Relaxed surfaces of Cu2SnZnSe4 (I-4)

Miller indices refer to the conventional cell with roughly a = 5.7 Å, c = 11.3 Å. A slab's termination, or an adsorbate's site, needn't be the most stable one. Unless it was free, the lattice is the bulk crystal's, which may come from another functional.

A (101) slab (6 Cu, 12 Se, 3 Sn and 3 Zn atoms), relaxed in r2SCAN with the first 10 atoms held:
24
Lattice="5.699 0 0 -2.8495 6.3654 0 0 0 29.042" pbc="T T F"
Se 1.476 5.732 11.71
Cu 2.849 3.814 12.236
Se 1.521 1.877 12.802
Cu 0 6.359 13.51
Se -1.476 4.542 14.086
Sn 0 2.539 14.784
Se 4.178 0.555 15.442
Zn 2.849 5.084 16.058
Se 1.476 3.18 16.806
Cu 2.849 1.263 17.332
Se 1.169 4.342 7.406
Cu 2.785 5.75 8.068
Cu 2.547 3.05 8.757
Se 1.458 0.795 8.976
Sn 0.068 5.092 9.635
Se 4.221 3.122 10.358
Zn 0.031 1.234 10.98
Se -1.346 5.693 17.882
Cu 0.082 3.895 18.673
Se 4.318 1.995 19.083
Sn 2.858 6.312 19.935
Zn 2.476 2.357 20.572
Se 1.299 4.431 20.645
Se 1.448 0.658 21.836

A (101) slab (12 Cu, 24 Se, 6 Sn and 6 Zn atoms), relaxed in r2SCAN with the first 22 atoms held:
48
Lattice="6.9741 0 0 -2.3171 10.4032 0 0 0 29.5682" pbc="T T F"
Se -0.017 1.512 11.71
Se 2.311 6.714 11.71
Cu 4.646 1.042 12.236
Cu 0 6.244 12.236
Se 3.42 3.047 12.802
Se -1.225 8.248 12.802
Cu 1.159 2.603 13.51
Cu 3.487 7.805 13.51
Se 0.103 4.693 14.086
Se 2.432 9.895 14.086
Sn 4.646 4.164 14.784
Sn 0 9.366 14.784
Se 1.128 1.161 15.442
Se 3.457 6.363 15.442
Zn 5.804 0.524 16.058
Zn 1.159 5.725 16.058
Se 4.628 2.555 16.806
Se -0.017 7.756 16.806
Cu 2.317 2.085 17.332
Cu 4.646 7.286 17.332
Se 1.092 4.089 17.898
Se 3.42 9.291 17.898
Se 1.176 7.365 7.527
Se 5.731 2.332 7.569
Cu 6.434 0.294 8.154
Cu 3.865 1.817 8.924
Se 2.426 3.686 8.907
Cu -0.617 6.877 8.852
Se 4.746 8.713 9.024
Sn 0.047 3.115 9.637
Sn 2.23 8.226 9.579
Se 3.446 0.055 10.401
Se 5.761 5.261 10.417
Zn 3.4 4.671 10.889
Zn -1.199 9.893 10.924
Cu 1.211 8.77 18.609
Cu 5.837 3.536 18.657
Se 2.429 0.47 19.138
Se 4.681 5.67 19.138
Sn 6.921 0.153 19.837
Sn 2.257 5.094 19.936
Se 0.977 7.292 20.528
Zn 3.483 1.99 20.642
Se 5.846 2.283 20.715
Zn -1.463 7.176 20.734
Cu 2.733 8.285 21.495
Se 2.352 3.61 21.938
Se 4.773 9.033 22.011

A (112) slab (8 Cu, 16 Se, 4 Sn and 4 Zn atoms), relaxed in r2SCAN with the first 16 atoms held:
32
Lattice="6.9741 0 0 0 8.0596 0 0 0 25.0271" pbc="T T F"
Se 4.749 3.998 10.434
Se 1.128 6.149 10.429
Se 1.092 1.911 10.48
Se 4.628 0.031 10.604
Cu 2.317 0 11.309
Cu 5.804 2.015 11.309
Sn 2.317 4.03 11.309
Zn 5.804 6.045 11.309
Se 5.774 2.119 13.718
Se 2.42 8.028 13.723
Se 5.737 5.94 13.769
Se 2.3 4.061 13.893
Sn 6.963 0 14.598
Zn 3.476 2.015 14.598
Cu 6.963 4.03 14.598
Cu 3.476 6.045 14.598
Se 3.448 2.135 7.145
Se 3.392 5.955 7.171
Se 0.065 8.042 7.159
Se 6.921 4.096 7.331
Sn 4.603 0.001 7.977
Zn 1.109 2.075 7.957
Cu 4.663 4.078 7.968
Cu 1.121 6.021 7.975
Se 6.893 3.904 17.043
Se 3.511 5.914 17.037
Se 3.485 1.904 17.052
Se 6.959 7.989 17.234
Cu 1.178 1.966 17.264
Zn 1.174 5.881 17.267
Cu 4.611 7.94 17.253
Sn 4.592 3.901 18.475

A (110) slab (6 Cu, 12 Se, 3 Sn and 3 Zn atoms), relaxed in r2SCAN with the first 8 atoms held:
24
Lattice="6.9741 0 0 -2.3171 6.5779 0 0 0 24.4901" pbc="T T F"
Cu 0 0 11.201
Se -0.103 2.414 11.233
Sn 2.329 3.289 11.201
Se 2.346 5.873 11.17
Se -1.128 5.698 13.112
Zn 3.487 0 13.216
Cu -1.159 3.289 13.216
Se 3.554 2.46 13.32
Se -0.098 2.563 7.066
Se 2.066 5.775 7.124
Sn 4.557 6.505 7.08
Cu 1.922 3.538 7.749
Se 3.504 2.374 9.092
Zn -1.132 3.272 9.134
Cu 1.109 6.506 9.164
Se -1.16 5.74 9.287
Sn -0.007 0.023 15.241
Se 0.104 2.594 15.155
Se 2.249 5.632 15.222
Cu 2.496 3.185 15.427
Cu 3.172 0.27 16.67
Zn 5.402 3.403 16.702
Se -1.139 5.732 17.311
Se 3.438 2.431 17.446

A (213) slab (10 Cu, 20 Se, 5 Sn and 5 Zn atoms), relaxed in r2SCAN with the first 16 atoms held:
40
Lattice="6.9741 0 0 2.3285 12.5288 0 0 0 24.6281" pbc="T T F"
Se 3.457 9.189 10.319
Sn 4.646 6.914 10.612
Se 6.957 11.017 10.998
Zn 8.133 8.858 11.141
Se 1.092 0.334 11.371
Cu 4.646 10.802 11.67
Se 4.749 2.361 11.875
Cu 5.804 0.217 12.199
Se 1.128 4.438 12.435
Sn 2.317 2.162 12.728
Se 4.628 6.265 13.114
Zn 5.804 4.106 13.257
Se 8.066 8.111 13.487
Cu 2.317 6.05 13.786
Se 4.749 10.138 13.991
Cu 5.804 7.994 14.314
Se 5.82 10.204 6.914
Se 2.464 11.993 7.635
Se 3.493 1.539 8.227
Cu 6.472 8.547 8.265
Cu 3.919 10.267 8.293
Sn 7.031 11.838 8.494
Se 6.971 3.314 8.872
Zn 1.165 1.23 8.993
Se 3.512 5.176 9.155
Cu 4.735 3.127 9.542
Se 7.126 7.046 9.818
Cu 1.351 4.789 10.039
Se 8.154 12.206 14.576
Sn 2.31 9.888 14.94
Zn 5.806 12.035 14.887
Se 2.349 1.566 15.314
Cu 6.99 1.53 15.355
Se 5.833 3.51 15.624
Cu 3.532 3.546 15.853
Se 2.289 5.461 16.143
Se 5.914 7.556 16.693
Zn 3.583 7.358 16.837
Se 2.382 9.358 17.352
Sn 6.891 5.238 17.464
